Relaxed crystal structures

Ca2Sc2Sn2O (I4/mmm), relaxed in r2SCAN+rVV10:
{"group": "I4/mmm", "cell": {"a": 4.442, "c": 16.201}, "sites": [["Ca", "4e", 0, 0, 0.1679], ["Sc", "4c", 0, 0.5, 0], ["Sn", "4e", 0, 0, 0.3714], ["O", "2a", 0, 0, 0]]}

Li2Sn2S3 (C2/m), relaxed in r2SCAN+rVV10:
{"group": "C2/m", "cell": {"a": 6.683, "b": 11.953, "c": 8.515, "beta": 103.72}, "sites": [["Li", "4g", 0, 0.1802, 0], ["Li", "4i", 0.3908, 0, 0.1225], ["Sn", "8j", 0.2344, 0.1564, 0.6406], ["S", "4i", 0.1961, 0, 0.8428], ["S", "8j", 0.1066, 0.3067, 0.8021]]}

Li2Sn2S3 (C2/m), relaxed in r2SCAN:
{"group": "C2/m", "cell": {"a": 13.277, "b": 4.094, "c": 6.424, "beta": 118.44}, "sites": [["Li", "4i", 0.1883, 0, 0.0487], ["Sn", "4i", 0.4063, 0, 0.6453], ["S", "2a", 0, 0, 0], ["S", "4i", 0.2294, 0, 0.7145]]}

Li2Sn2S3 (C2/m), relaxed in r2SCAN:
{"group": "C2/m", "cell": {"a": 6.752, "b": 12.033, "c": 8.706, "beta": 104.07}, "sites": [["Li", "4g", 0, 0.1861, 0], ["Li", "4i", 0.3931, 0, 0.1197], ["Sn", "8j", 0.2371, 0.1573, 0.6454], ["S", "4i", 0.2052, 0, 0.8422], ["S", "8j", 0.1081, 0.3063, 0.8033]]}

Rb2SnAs2O6 (P-3m1), relaxed in r2SCAN+rVV10:
{"group": "P-3m1", "cell": {"a": 5.576, "c": 6.651}, "sites": [["Rb", "2d", "1/3", "2/3", 0.4111], ["Sn", "1a", 0, 0, 0], ["As", "2d", "1/3", "2/3", 0.9334], ["O", "6i", 0.1713, 0.8287, 0.8057]]}

Rb2SnAs2O6 (R-3m), relaxed in r2SCAN+rVV10:
{"group": "R-3m", "cell": {"a": 5.572, "c": 19.518}, "sites": [["Rb", "6c", 0, 0, 0.1937], ["Sn", "3a", 0, 0, 0], ["As", "6c", 0, 0, 0.3591], ["O", "18h", 0.1694, 0.8306, 0.0675]]}
